Relaxed surfaces of ClSc6C6Ta3S2 (P-3m1)

Miller indices refer to the conventional cell with roughly a = 3.3 Å, c = 26.0 Å. A slab's termination, or an adsorbate's site, needn't be the most stable one. Unless it was free, the lattice is the bulk crystal's, which may come from another functional.

A (0001) slab (6 C, 1 Cl, 2 S, 6 Sc and 3 Ta atoms), relaxed in r2SCAN with the first 11 atoms held:
18
Lattice="3.2984 0 0 -1.6492 2.8565 0 0 0 38.8414" pbc="T T F"
Sc 1.649 0.952 12.335
S 0 0 14.123
Sc 1.649 0.952 15.898
C 0 1.904 17.149
Ta 0 0 18.403
C 1.649 0.952 19.656
Sc 0 1.904 20.908
S 0 0 22.683
Sc 0 1.904 24.471
C 1.649 0.952 25.706
Ta 0 0 26.95
Sc 0 1.904 7.383
C 1.649 0.952 8.564
Ta 0 0 9.853
C 0 1.904 11.097
C 0 1.904 28.213
Sc 1.649 0.952 29.453
Cl 0 0 31.158

A (10-10) slab (24 C, 4 Cl, 8 S, 24 Sc and 12 Ta atoms), relaxed in r2SCAN with the first 36 atoms held:
72
Lattice="3.2984 0 0 0 25.9771 0 0 0 29.1824" pbc="T T F"
C 1.649 3.15 12.211
Sc 1.649 6.921 12.211
Sc 1.649 10.484 12.211
C 1.649 14.242 12.211
C 1.649 20.292 12.211
Sc 1.649 23.941 12.211
Cl 0 0 13.163
Ta 0 4.442 13.163
S 0 8.708 13.163
Ta 0 12.989 13.163
S 0 17.269 13.163
Ta 0 21.535 13.163
Sc 1.649 2.036 14.115
C 1.649 5.685 14.115
C 1.649 11.735 14.115
Sc 1.649 15.493 14.115
Sc 1.649 19.056 14.115
C 1.649 22.827 14.115
C 0 3.15 15.067
Sc 0 6.921 15.067
Sc 0 10.484 15.067
C 0 14.242 15.067
C 0 20.292 15.067
Sc 0 23.941 15.067
Cl 1.649 0 16.019
Ta 1.649 4.442 16.019
S 1.649 8.708 16.019
Ta 1.649 12.989 16.019
S 1.649 17.269 16.019
Ta 1.649 21.535 16.019
Sc 0 2.036 16.972
C 0 5.685 16.972
C 0 11.735 16.972
Sc 0 15.493 16.972
Sc 0 19.056 16.972
C 0 22.827 16.972
S 0 17.263 7.31
Sc 1.649 2.388 8.401
Sc 1.649 15.518 8.43
Sc 1.649 19.012 8.434
C 0 3.342 9.385
C 0 14.276 9.433
C 0 20.261 9.43
Cl 1.649 0.29 9.963
S 1.649 17.265 10.281
Ta 1.649 13.087 10.506
Ta 1.649 21.429 10.495
Ta 1.649 4.427 10.565
Sc 0 1.974 11.194
C 0 5.705 11.277
C 0 11.772 11.258
Sc 0 15.539 11.293
Sc 0 19.001 11.3
C 0 22.763 11.268
C 1.649 3.214 17.914
Sc 1.649 6.976 17.882
Sc 1.649 10.439 17.89
C 1.649 14.205 17.924
C 1.649 20.272 17.905
Sc 1.649 24.003 17.989
Ta 0 21.55 18.617
Ta 0 4.548 18.687
Ta 0 12.89 18.676
S 0 8.712 18.902
Cl 0 25.688 19.219
C 1.649 11.702 19.749
C 1.649 5.716 19.752
C 1.649 22.635 19.797
Sc 0 6.965 20.748
Sc 0 10.459 20.752
Sc 0 23.589 20.781
S 1.649 8.714 21.872

A (0001) slab (12 C, 2 Cl, 4 S, 12 Sc and 6 Ta atoms), relaxed in r2SCAN:
36
Lattice="3.2984 0 0 0 5.713 0 0 0 40.8771" pbc="T T F"
Cl 0 0.066 7.614
Sc 0 1.883 9.446
Sc 1.649 4.781 9.407
C 1.649 0.944 10.605
C 0 3.814 10.597
Ta 1.649 2.868 11.885
Ta 0 5.696 11.89
C 0 1.907 13.125
C 1.649 4.758 13.134
Sc 1.649 0.952 14.37
Sc 0 3.806 14.374
S 0 0 16.157
S 1.649 2.855 16.159
Sc 1.649 0.951 17.934
Sc 0 3.808 17.934
C 0 1.905 19.185
C 1.649 4.761 19.184
Ta 0 0 20.439
Ta 1.649 2.856 20.438
C 1.649 0.952 21.693
C 0 3.808 21.693
Sc 0 1.906 22.943
Sc 1.649 4.762 22.943
S 0 0.001 24.719
S 1.649 2.856 24.72
Sc 0 1.905 26.507
Sc 1.649 4.763 26.503
C 0 3.812 27.743
C 1.649 0.95 27.752
Ta 1.649 2.873 28.987
Ta 0 5.701 28.992
C 0 1.912 30.272
C 1.649 4.755 30.28
Sc 1.649 0.973 31.431
Sc 0 3.788 31.47
Cl 1.649 2.79 33.263

A (01-11) slab (24 C, 4 Cl, 8 S, 24 Sc and 12 Ta atoms), relaxed in r2SCAN with the first 41 atoms held:
72
Lattice="3.2984 0 0 -1.6492 26.1337 0 0 0 30.0325" pbc="T T F"
C 0 12.081 11.841
C 1.649 20.691 11.852
Cl 1.649 0.312 12.177
C 0 6.067 12.502
C 1.649 14.677 12.513
Ta 0 22.031 12.662
Sc 0 2.44 12.901
Sc 1.649 10.941 12.924
S 0 17.79 13.129
Sc 1.649 7.4 13.313
C 1.649 23.418 13.468
Ta 0 13.535 13.597
C 1.649 3.652 13.725
Sc 1.649 19.671 13.88
S 0 9.281 14.064
Sc 1.649 16.129 14.269
Sc 0 24.631 14.292
Ta 0 5.04 14.531
C 1.649 12.393 14.68
C 0 21.003 14.691
Cl 0 0.624 15.016
C 1.649 6.379 15.341
C 0 14.989 15.352
Ta 1.649 22.343 15.502
Sc 1.649 2.752 15.74
Sc 0 11.254 15.763
S 1.649 18.102 15.968
Sc 0 7.712 16.153
C 0 23.731 16.307
Ta 1.649 13.847 16.436
C 0 3.964 16.565
Sc 0 19.983 16.719
S 1.649 9.593 16.904
Sc 0 16.441 17.109
Sc 1.649 24.943 17.132
Ta 1.649 5.352 17.37
C 0 12.705 17.519
C 1.649 21.315 17.531
Cl 1.649 0.937 17.856
C 0 6.692 18.181
C 1.649 15.302 18.192
S 0 17.101 7.308
Sc 1.649 18.965 8.226
Sc 1.649 15.503 8.618
Cl 0 0.508 9.13
C 0 20.313 9.079
C 0 14.381 9.755
Ta 1.649 21.588 9.998
Sc 1.649 2.289 10.077
S 1.649 17.452 10.263
C 0 23.013 10.579
C 0 3.457 10.907
Ta 1.649 13.327 10.95
Sc 0 19.289 11.089
Sc 1.649 24.301 11.282
Sc 0 15.854 11.459
Ta 1.649 4.708 11.924
Ta 0 22.659 18.093
Sc 1.649 11.528 18.573
Sc 0 3.091 18.699
Sc 1.649 8.091 18.943
Ta 0 14.056 19.082
C 1.649 23.895 19.143
C 1.649 4.364 19.442
S 0 9.928 19.769
Ta 0 5.788 20.033
Sc 0 24.905 20.083
C 1.649 12.999 20.277
C 1.649 7.062 20.952
Sc 0 11.877 21.414
Sc 0 8.414 21.804
S 1.649 10.275 22.723

A (10-11) slab (24 C, 4 Cl, 8 S, 24 Sc and 12 Ta atoms), relaxed in r2SCAN with the first 41 atoms held:
72
Lattice="3.2984 0 0 1.6492 26.1337 0 0 0 29.8587" pbc="T T F"
Sc 1.649 23.278 11.77
S 3.298 16.541 11.987
C 3.298 2.299 12.337
C 1.649 10.936 12.328
Ta 3.298 20.782 12.453
Sc 3.298 6.047 12.749
Sc 1.649 14.672 12.739
Cl 3.298 25.197 12.939
Sc 3.298 9.588 13.138
Sc 1.649 18.214 13.129
Ta 1.649 3.479 13.424
C 3.298 13.324 13.549
C 1.649 21.961 13.541
S 1.649 7.72 13.891
Sc 3.298 0.983 14.108
C 3.298 19.338 14.21
Ta 1.649 11.974 14.358
C 3.298 4.61 14.507
Sc 3.298 22.965 14.609
S 1.649 16.229 14.826
C 1.649 1.987 15.176
C 3.298 10.624 15.168
Ta 1.649 20.47 15.293
Sc 1.649 5.734 15.588
Sc 3.298 14.36 15.579
Cl 1.649 24.885 15.778
Sc 1.649 9.276 15.978
Sc 3.298 17.902 15.968
Ta 3.298 3.166 16.264
C 1.649 13.012 16.388
C 3.298 21.649 16.38
S 3.298 7.407 16.73
Sc 1.649 0.671 16.947
C 1.649 19.026 17.05
Ta 3.298 11.662 17.198
C 1.649 4.298 17.346
Sc 1.649 22.653 17.448
S 3.298 15.916 17.666
C 3.298 1.675 18.015
C 1.649 10.312 18.007
Ta 3.298 20.157 18.132
Sc 1.649 19.038 7.594
Sc 3.298 1.948 8.469
C 3.298 20 8.608
S 1.649 16.812 8.834
C 1.649 2.79 9.55
Cl 1.649 25.826 9.797
Ta 1.649 21.002 9.864
Sc 3.298 14.909 9.957
Sc 3.298 18.413 10.283
C 3.298 22.221 10.723
Ta 3.298 3.745 10.839
C 1.649 13.617 10.753
Sc 1.649 1.239 11.2
C 1.649 19.595 11.367
C 1.649 4.937 11.687
Ta 3.298 12.316 11.739
Sc 3.298 5.472 18.393
Sc 1.649 14.103 18.376
Sc 3.298 8.915 18.782
Cl 3.298 24.273 18.837
Ta 1.649 2.96 18.923
C 3.298 12.622 19.209
C 1.649 21.171 19.262
S 1.649 7.084 19.596
Ta 1.649 11.278 19.819
C 3.298 3.999 20.105
Sc 3.298 22.142 20.289
C 3.298 9.958 20.767
Sc 1.649 5.14 21.237
Sc 1.649 8.62 21.627
S 3.298 6.752 22.544

A (01-12) slab (24 C, 4 Cl, 8 S, 24 Sc and 12 Ta atoms), relaxed in r2SCAN with the first 42 atoms held:
72
Lattice="3.2984 0 0 0 26.5979 0 0 0 30.6878" pbc="T T F"
Ta 0 22.26 12.113
C 0 3.486 12.342
C 0 12.279 12.358
C 1.649 14.932 12.75
C 1.649 23.726 12.766
Ta 1.649 4.952 12.995
S 0 18.093 13.03
Sc 0 25.019 13.456
Sc 1.649 11.262 13.557
Sc 1.649 20.043 13.576
C 0 6.37 13.658
Cl 1.649 0.614 13.949
Ta 0 13.912 13.949
C 0 21.455 14.24
Sc 1.649 7.782 14.322
Sc 1.649 16.563 14.341
Sc 0 2.806 14.442
S 0 9.732 14.868
Ta 1.649 22.873 14.903
C 1.649 4.099 15.132
C 1.649 12.893 15.148
C 0 15.546 15.54
C 0 24.339 15.556
Ta 0 5.565 15.785
S 1.649 18.706 15.819
Sc 1.649 25.632 16.246
Sc 0 11.875 16.347
C 1.649 6.984 16.448
Sc 0 20.657 16.365
Cl 0 1.227 16.739
Ta 1.649 14.526 16.739
C 1.649 22.068 17.03
Sc 0 8.395 17.112
Sc 0 17.177 17.131
Sc 1.649 3.42 17.231
S 1.649 10.346 17.658
Ta 0 23.487 17.693
C 0 4.713 17.922
C 0 13.506 17.938
C 1.649 16.159 18.329
C 1.649 24.953 18.345
Ta 1.649 6.179 18.575
S 0 16.782 7.312
Sc 1.649 18.732 8.031
C 0 20.163 8.736
Sc 1.649 15.33 8.787
Ta 1.649 21.525 9.525
C 0 23.012 9.948
C 0 14.339 10.038
S 1.649 17.439 10.212
Sc 1.649 24.346 10.574
Cl 0 0.035 10.847
Sc 0 19.349 10.842
Ta 1.649 13.421 11.341
C 1.649 20.79 11.453
Sc 0 15.987 11.576
Sc 1.649 2.228 11.734
Sc 0 26.211 18.954
Sc 1.649 12.451 19.112
C 0 7.648 19.235
Ta 0 15.018 19.347
Cl 1.649 1.805 19.841
Sc 1.649 9.089 19.845
Sc 0 4.093 20.113
S 0 10.999 20.476
C 1.649 14.1 20.65
C 1.649 5.426 20.74
Ta 0 6.914 21.163
Sc 0 13.109 21.9
C 1.649 8.276 21.952
Sc 0 9.707 22.657
S 1.649 11.657 23.376

A (10-13) slab (24 C, 4 Cl, 8 S, 24 Sc and 12 Ta atoms), relaxed in r2SCAN with the first 29 atoms held:
72
Lattice="3.2984 0 0 1.6492 27.3541 0 0 0 28.2785" pbc="T T F"
Sc 1.649 12.625 11.759
C 3.298 11.139 12.271
Sc 1.649 21.245 12.597
Sc 1.649 3.291 12.69
Ta 3.298 18.662 12.748
Ta 3.298 0.639 12.818
Ta 1.649 9.65 12.783
Sc 1.649 16.009 12.875
Sc 3.298 25.41 12.969
C 3.298 8.161 13.294
Sc 1.649 6.675 13.807
C 1.649 1.521 14.112
S 1.649 13.715 14.124
C 1.649 19.59 14.057
Cl 3.298 22.88 14.139
S 3.298 4.69 14.155
C 3.298 16.884 14.167
C 1.649 26.17 14.222
Sc 3.298 11.73 14.472
C 1.649 10.244 14.984
Sc 3.298 20.35 15.31
Sc 3.298 2.396 15.403
Ta 3.298 8.755 15.496
Ta 1.649 17.767 15.46
Ta 3.298 27.098 15.531
Sc 3.298 15.114 15.588
Sc 1.649 24.515 15.681
C 1.649 7.266 16.007
Sc 3.298 5.78 16.519
Sc 1.649 0.242 7.633
Sc 1.649 17.984 7.611
S 1.649 15.552 8.339
Cl 3.298 25.188 8.35
C 3.298 18.7 8.813
C 3.298 0.789 8.886
Sc 3.298 13.425 9.037
C 1.649 12.027 9.575
Sc 3.298 16.796 10.108
Sc 1.649 26.226 10.158
Ta 3.298 10.533 10.295
Ta 1.649 19.414 10.257
Ta 1.649 1.435 10.355
C 1.649 9.143 10.594
Sc 3.298 7.537 11.101
S 1.649 5.692 11.315
S 3.298 14.583 11.311
C 3.298 2.345 11.433
C 1.649 17.723 11.424
C 3.298 20.41 11.354
Cl 1.649 23.932 11.426
C 3.298 27.055 11.494
C 1.649 16.062 16.841
C 3.298 18.71 16.78
C 3.298 0.681 16.851
Cl 1.649 21.828 16.895
C 3.298 25.348 16.923
S 1.649 3.822 16.966
S 3.298 12.713 16.963
Sc 1.649 10.869 17.178
C 3.298 9.262 17.684
Ta 3.298 16.978 17.93
Ta 1.649 7.872 17.984
Ta 1.649 26.345 18.021
Sc 1.649 19.546 18.118
Sc 1.649 1.608 18.169
C 3.298 6.378 18.703
Sc 1.649 4.979 19.241
C 1.649 17.611 19.385
C 3.298 27.058 19.464
S 3.298 2.853 19.939
Sc 3.298 18.279 20.594
Sc 3.298 0.421 20.665

A (01-13) slab (24 C, 4 Cl, 8 S, 24 Sc and 12 Ta atoms), relaxed in r2SCAN with the first 39 atoms held:
72
Lattice="3.2984 0 0 -1.6492 27.3541 0 0 0 29.6848" pbc="T T F"
C 1.649 5.697 11.983
C 1.649 23.766 12.038
Sc 0 7.169 12.5
Sc 0 25.123 12.593
S 1.649 9.165 12.844
C 0 12.337 12.801
Cl 0 0 12.86
C 1.649 15.017 12.919
S 0 18.189 12.875
Sc 1.649 2.232 13.126
Sc 1.649 20.185 13.22
C 0 3.588 13.681
C 0 21.657 13.737
Sc 1.649 11.448 14.097
Ta 1.649 5.113 14.181
Ta 0 14.124 14.216
Sc 1.649 16.801 14.336
Ta 1.649 23.136 14.251
C 0 6.592 14.696
C 0 24.661 14.751
Sc 1.649 8.064 15.213
Sc 1.649 26.017 15.306
C 1.649 13.232 15.513
Cl 1.649 0.895 15.573
S 0 10.06 15.557
C 0 15.912 15.632
S 1.649 19.084 15.588
Sc 0 3.126 15.839
Sc 0 21.08 15.932
C 1.649 4.483 16.394
C 1.649 22.552 16.449
Sc 0 12.342 16.809
Ta 0 6.008 16.894
Ta 1.649 15.019 16.929
Sc 0 17.696 17.049
Ta 0 24.031 16.964
C 1.649 7.487 17.409
C 1.649 25.555 17.464
Sc 0 8.959 17.926
S 0 16.32 7.328
Sc 1.649 18.329 7.848
C 0 19.826 8.415
Sc 1.649 15.009 8.939
Ta 1.649 21.263 9.065
C 0 22.78 9.334
Sc 1.649 24.172 9.809
Cl 0 26.478 9.847
S 1.649 17.258 10.145
C 0 14.153 10.282
Sc 0 1.497 10.45
Sc 0 19.223 10.583
C 1.649 2.776 10.931
C 1.649 20.722 11.05
Sc 0 15.94 11.644
Ta 0 22.259 11.609
Ta 0 4.249 11.707
Ta 1.649 13.353 11.681
Sc 0 26.868 17.939
C 0 14.082 18.25
C 1.649 16.784 18.336
S 1.649 10.934 18.377
Cl 0 1.757 18.625
Sc 1.649 4.041 18.623
C 0 5.423 19.125
Ta 1.649 6.916 19.41
Ta 0 15.785 19.407
Sc 1.649 13.151 19.58
C 0 8.355 20.113
Sc 1.649 9.777 20.643
C 1.649 15.064 20.863
S 0 11.916 21.343
Sc 0 14.354 22.069

A (10-12) slab (24 C, 4 Cl, 8 S, 24 Sc and 12 Ta atoms), relaxed in r2SCAN with the first 44 atoms held:
72
Lattice="3.2984 0 0 0 26.5979 0 0 0 29.9622" pbc="T T F"
S 0 15.639 11.716
Ta 1.649 2.497 11.75
Sc 0 8.603 12.118
Sc 1.649 22.36 12.219
Sc 0 26.541 12.164
Sc 1.649 13.7 12.264
Ta 0 19.806 12.632
S 1.649 6.664 12.667
C 0 3.507 12.947
C 0 12.274 12.926
Sc 1.649 17.18 13.03
C 1.649 0.827 13.333
Ta 1.649 10.845 13.586
Cl 0 24.144 13.586
C 1.649 20.862 13.839
Sc 1.649 4.509 14.143
C 0 9.416 14.247
C 0 18.182 14.225
Ta 0 1.884 14.54
S 1.649 15.025 14.506
Sc 1.649 7.989 14.908
Sc 0 21.746 15.009
Sc 1.649 25.927 14.953
Sc 0 13.087 15.054
Ta 1.649 19.192 15.422
S 0 6.051 15.457
C 1.649 2.894 15.737
C 1.649 11.66 15.715
Sc 0 16.567 15.819
C 0 0.214 16.123
Ta 0 10.231 16.376
Cl 1.649 23.53 16.376
C 0 20.249 16.629
Sc 0 3.896 16.933
C 1.649 8.802 17.037
C 1.649 17.569 17.015
Ta 1.649 1.27 17.33
S 0 14.412 17.295
Sc 0 7.376 17.698
Sc 0 25.314 17.743
Sc 1.649 12.473 17.844
Sc 1.649 21.133 17.799
S 1.649 5.437 18.246
Ta 0 18.579 18.212
Sc 1.649 18.601 7.612
S 1.649 16.26 8.605
C 0 19.445 8.725
Sc 1.649 0.755 9.391
Sc 0 14.252 9.518
Ta 1.649 20.305 10.082
C 1.649 12.895 10.168
Sc 0 17.686 10.222
C 0 1.608 10.519
Cl 1.649 25.072 10.612
Ta 0 11.481 11.018
C 0 21.423 11.066
C 1.649 18.744 11.425
C 1.649 10.105 11.457
C 0 2.333 18.538
C 0 10.971 18.506
Ta 1.649 9.595 18.944
C 1.649 26.251 18.897
C 1.649 19.468 19.444
Cl 0 22.602 19.35
Sc 1.649 3.39 19.74
C 0 8.181 19.794
Ta 0 0.771 19.88
Sc 1.649 6.824 20.444
Sc 0 20.321 20.572
C 1.649 1.631 21.237
S 0 4.816 21.358
Sc 0 2.475 22.351
